Relaxed structures from a DFT study of the etch step *AlF2 + *F → AlF3(g) (the Al is an adatom, and takes F from the terrace) on NiAl(110) with 1.1 F per nm² on its terrace

They can include metastable forms and reference structures, such as a clean host or a free molecule. Learned potentials proposed many of the starting structures, and made any amorphous part.

A slab (Al33F3Ni32), relaxed in r2SCAN+rVV10 with the first 32 atoms held:
68
Lattice="11.4299 0 0 -5.7149 8.0822 0 0 0 22.5" pbc="T T F"
Al 1.429 0 6
Al 4.286 0 6
Al 7.144 0 6
Al 10.001 0 6
Ni 0 2.021 6
Ni 2.857 2.021 6
Ni 5.715 2.021 6
Ni 8.572 2.021 6
Al -1.429 4.041 6
Al 1.429 4.041 6
Al 4.286 4.041 6
Al 7.144 4.041 6
Ni -2.857 6.062 6
Ni 0 6.062 6
Ni 2.857 6.062 6
Ni 5.715 6.062 6
Ni 0 0 8.021
Ni 2.857 0 8.021
Ni 5.715 0 8.021
Ni 8.572 0 8.021
Al -1.429 2.021 8.021
Al 1.429 2.021 8.021
Al 4.286 2.021 8.021
Al 7.144 2.021 8.021
Ni -2.857 4.041 8.021
Ni 0 4.041 8.021
Ni 2.858 4.041 8.021
Ni 5.715 4.041 8.021
Al -4.286 6.062 8.021
Al -1.429 6.062 8.021
Al 1.429 6.062 8.021
Al 4.286 6.062 8.021
Ni -0.005 2.015 10.005
Ni 2.858 2.032 10.013
Ni 5.72 2.015 10.005
Ni 8.572 2.019 10
Al -1.439 4.04 10.023
Al 1.413 4.041 10.022
Al 4.302 4.041 10.022
Al 7.153 4.04 10.022
Ni -2.858 6.064 10.003
Ni 0.011 6.056 10.042
Ni 5.704 6.056 10.043
Al -4.283 8.08 10.022
Al -1.432 8.079 10.022
Al 1.427 8.075 10.03
Al 4.288 8.076 10.03
Ni 2.858 6.046 10.094
Ni 0.02 0.003 11.919
Ni 5.694 0.003 11.919
Ni -0.038 4.022 11.909
Ni 2.858 3.978 11.906
Ni 5.754 4.021 11.91
Ni 8.57 4.023 11.935
Ni -2.857 8.081 11.923
Ni 2.858 8.077 11.904
Al 1.429 2.017 12.136
Al 4.286 2.017 12.136
Al 7.148 1.999 12.137
Al 9.996 2 12.136
Al -4.264 6.057 12.124
Al -1.451 6.057 12.123
Al 1.383 6.074 12.268
Al 4.333 6.075 12.267
F 1.558 5.788 14.125
F 4.159 5.788 14.125
Al 2.859 4.559 14.152
F 2.861 3.712 15.557

A slab (Al33F3Ni32), relaxed in r2SCAN+rVV10 with the first 32 atoms held:
68
Lattice="11.4299 0 0 -5.7149 8.0822 0 0 0 22.5" pbc="T T F"
Al 1.429 0 6
Al 4.286 0 6
Al 7.144 0 6
Al 10.001 0 6
Ni 0 2.021 6
Ni 2.857 2.021 6
Ni 5.715 2.021 6
Ni 8.572 2.021 6
Al -1.429 4.041 6
Al 1.429 4.041 6
Al 4.286 4.041 6
Al 7.144 4.041 6
Ni -2.857 6.062 6
Ni 0 6.062 6
Ni 2.857 6.062 6
Ni 5.715 6.062 6
Ni 0 0 8.021
Ni 2.857 0 8.021
Ni 5.715 0 8.021
Ni 8.572 0 8.021
Al -1.429 2.021 8.021
Al 1.429 2.021 8.021
Al 4.286 2.021 8.021
Al 7.144 2.021 8.021
Ni -2.857 4.041 8.021
Ni 0 4.041 8.021
Ni 2.858 4.041 8.021
Ni 5.715 4.041 8.021
Al -4.286 6.062 8.021
Al -1.429 6.062 8.021
Al 1.429 6.062 8.021
Al 4.286 6.062 8.021
Al 1.427 0.008 10.01
Al 7.146 0.007 10.023
Al 10.005 0.008 10.017
Ni 0.001 2.019 10.004
Ni 2.89 2.026 10.043
Ni 5.686 2.034 10.04
Ni 8.569 2.03 10
Al -1.435 4.045 10.025
Al 7.142 4.035 10.037
Al 4.295 4.051 9.993
Ni -2.871 6.055 10
Ni 5.719 6.056 10.006
Al -1.432 8.064 10.025
Al 1.43 4.033 10.055
Ni 0.032 6.052 10.068
Ni 2.835 6.054 10.06
Ni 0.023 0.026 11.917
Ni 8.585 0.019 11.9
Ni -0.045 4.032 11.92
Ni 2.954 4.038 11.929
Ni 8.569 4.035 11.936
Ni 0.008 8.048 11.89
Ni -2.898 8.054 11.905
Ni 5.663 4.053 11.954
Al 1.436 2.05 12.121
Al 7.139 2.022 12.115
Al 9.996 2.02 12.134
Al 7.129 6.047 12.139
Al -1.463 6.059 12.122
Al 4.312 6.128 12.071
Al 4.286 1.883 12.274
Al 1.455 6.028 12.398
Al 4.246 3.983 13.959
F 1.387 6.071 14.077
F 4.286 2.218 14.152
F 4.355 4.706 15.423

A slab (Al33F3Ni32), relaxed in r2SCAN+rVV10 with the first 32 atoms held:
68
Lattice="11.4299 0 0 -5.7149 8.0822 0 0 0 22.5" pbc="T T F"
Al 1.429 0 6
Al 4.286 0 6
Al 7.144 0 6
Al 10.001 0 6
Ni 0 2.021 6
Ni 2.857 2.021 6
Ni 5.715 2.021 6
Ni 8.572 2.021 6
Al -1.429 4.041 6
Al 1.429 4.041 6
Al 4.286 4.041 6
Al 7.144 4.041 6
Ni -2.857 6.062 6
Ni 0 6.062 6
Ni 2.857 6.062 6
Ni 5.715 6.062 6
Ni 0 0 8.021
Ni 2.857 0 8.021
Ni 5.715 0 8.021
Ni 8.572 0 8.021
Al -1.429 2.021 8.021
Al 1.429 2.021 8.021
Al 4.286 2.021 8.021
Al 7.144 2.021 8.021
Ni -2.857 4.041 8.021
Ni 0 4.041 8.021
Ni 2.858 4.041 8.021
Ni 5.715 4.041 8.021
Al -4.286 6.062 8.021
Al -1.429 6.062 8.021
Al 1.429 6.062 8.021
Al 4.286 6.062 8.021
Al 1.427 0.006 10.03
Al 4.288 0.006 10.03
Al 7.147 0.003 10.022
Al 9.998 0.003 10.022
Ni 0.011 2.026 10.043
Ni 5.704 2.026 10.043
Ni 8.572 2.018 10.003
Al -1.438 4.042 10.023
Al 1.413 4.041 10.021
Al 4.302 4.041 10.021
Al 7.153 4.043 10.023
Ni -2.857 6.063 10.001
Ni -0.005 6.067 10.005
Ni 2.857 6.05 10.013
Ni 5.719 6.067 10.005
Ni 2.858 2.036 10.093
Ni 2.858 0.005 11.904
Ni 8.572 0.001 11.923
Ni -2.857 4.058 11.935
Ni -0.038 4.06 11.91
Ni 2.858 4.104 11.906
Ni 5.752 4.06 11.91
Ni 0.021 8.079 11.919
Ni 5.694 8.079 11.919
Al 7.166 2.025 12.124
Al 9.979 2.025 12.123
Al -4.282 6.082 12.136
Al -1.433 6.082 12.136
Al 1.429 6.065 12.136
Al 4.286 6.066 12.136
Al 1.383 2.007 12.268
Al 4.332 2.007 12.268
F 1.556 2.294 14.125
F 4.159 2.294 14.126
Al 2.857 3.522 14.152
F 2.856 4.37 15.557

A slab (Al33F3Ni32), relaxed in r2SCAN+rVV10 with the first 32 atoms held:
68
Lattice="11.4299 0 0 -5.7149 8.0822 0 0 0 22.5" pbc="T T F"
Al 1.429 0 6
Al 4.286 0 6
Al 7.144 0 6
Al 10.001 0 6
Ni 0 2.021 6
Ni 2.857 2.021 6
Ni 5.715 2.021 6
Ni 8.572 2.021 6
Al -1.429 4.041 6
Al 1.429 4.041 6
Al 4.286 4.041 6
Al 7.144 4.041 6
Ni -2.857 6.062 6
Ni 0 6.062 6
Ni 2.857 6.062 6
Ni 5.715 6.062 6
Ni 0 0 8.021
Ni 2.857 0 8.021
Ni 5.715 0 8.021
Ni 8.572 0 8.021
Al -1.429 2.021 8.021
Al 1.429 2.021 8.021
Al 4.286 2.021 8.021
Al 7.144 2.021 8.021
Ni -2.857 4.041 8.021
Ni 0 4.041 8.021
Ni 2.858 4.041 8.021
Ni 5.715 4.041 8.021
Al -4.286 6.062 8.021
Al -1.429 6.062 8.021
Al 1.429 6.062 8.021
Al 4.286 6.062 8.021
Al 1.429 0.008 10.034
Al 10.003 0.002 10.031
Ni 0.011 2.036 10.035
Ni 2.848 2.022 10.044
Ni 5.72 2.011 10.005
Ni 8.565 2.015 10.012
Al -1.462 4.041 9.992
Al 1.438 4.041 10.04
Al 4.309 4.041 10.005
Al 7.137 4.041 10.03
Ni 0.011 6.046 10.035
Ni -2.865 6.067 10.012
Ni 2.847 6.061 10.044
Ni 5.719 6.071 10.005
Al -1.426 8.08 10.031
Al 1.429 8.075 10.033
Ni 0.014 0.017 11.929
Ni 2.852 0.011 11.933
Ni -0.064 4.041 11.88
Ni 2.936 4.041 11.877
Ni 5.718 4.041 11.934
Ni 8.548 4.041 11.923
Ni 0.014 8.065 11.929
Ni 2.851 8.071 11.932
Al 4.316 2.006 12.124
Al 7.142 2.011 12.14
Al 9.993 2.015 12.111
Al -4.288 6.072 12.14
Al -1.436 6.067 12.111
Al 4.316 6.077 12.123
Al 1.439 2.029 12.329
Al 1.439 6.053 12.329
Al 0.448 4.041 14.136
F 1.45 2.562 14.174
F 1.45 5.521 14.174
F -0.474 4.039 15.495

A slab (Al33F3Ni32), relaxed in r2SCAN+rVV10 with the first 32 atoms held:
68
Lattice="11.4299 0 0 -5.7149 8.0822 0 0 0 22.5" pbc="T T F"
Al 1.429 0 6
Al 4.286 0 6
Al 7.144 0 6
Al 10.001 0 6
Ni 0 2.021 6
Ni 2.857 2.021 6
Ni 5.715 2.021 6
Ni 8.572 2.021 6
Al -1.429 4.041 6
Al 1.429 4.041 6
Al 4.286 4.041 6
Al 7.144 4.041 6
Ni -2.857 6.062 6
Ni 0 6.062 6
Ni 2.857 6.062 6
Ni 5.715 6.062 6
Ni 0 0 8.021
Ni 2.857 0 8.021
Ni 5.715 0 8.021
Ni 8.572 0 8.021
Al -1.429 2.021 8.021
Al 1.429 2.021 8.021
Al 4.286 2.021 8.021
Al 7.144 2.021 8.021
Ni -2.857 4.041 8.021
Ni 0 4.041 8.021
Ni 2.858 4.041 8.021
Ni 5.715 4.041 8.021
Al -4.286 6.062 8.021
Al -1.429 6.062 8.021
Al 1.429 6.062 8.021
Al 4.286 6.062 8.021
Al 4.286 0.008 10.033
Al 7.141 0.003 10.031
Ni -0.004 2.011 10.005
Ni 2.867 2.022 10.044
Ni 5.704 2.037 10.034
Ni 8.58 2.015 10.011
Al -1.422 4.041 10.029
Al 1.406 4.041 10.005
Al 4.276 4.042 10.041
Al 7.177 4.041 9.993
Ni 5.703 6.047 10.031
Ni -2.85 6.067 10.012
Ni -0.004 6.072 10.005
Ni 2.867 6.061 10.043
Al -4.289 8.08 10.031
Al 4.286 8.074 10.034
Ni 2.863 0.011 11.932
Ni 5.7 0.018 11.929
Ni -2.832 4.042 11.923
Ni -0.004 4.042 11.933
Ni 2.778 4.042 11.877
Ni 5.777 4.041 11.883
Ni 2.862 8.073 11.932
Ni 5.702 8.066 11.929
Al 1.399 2.007 12.124
Al 7.151 2.016 12.111
Al 10.003 2.011 12.139
Al -4.279 6.067 12.112
Al -1.426 6.073 12.137
Al 1.399 6.077 12.123
Al 4.275 2.029 12.329
Al 4.276 6.056 12.328
Al 5.26 4.046 14.14
F 4.263 2.563 14.172
F 4.258 5.524 14.174
F 6.165 4.046 15.51
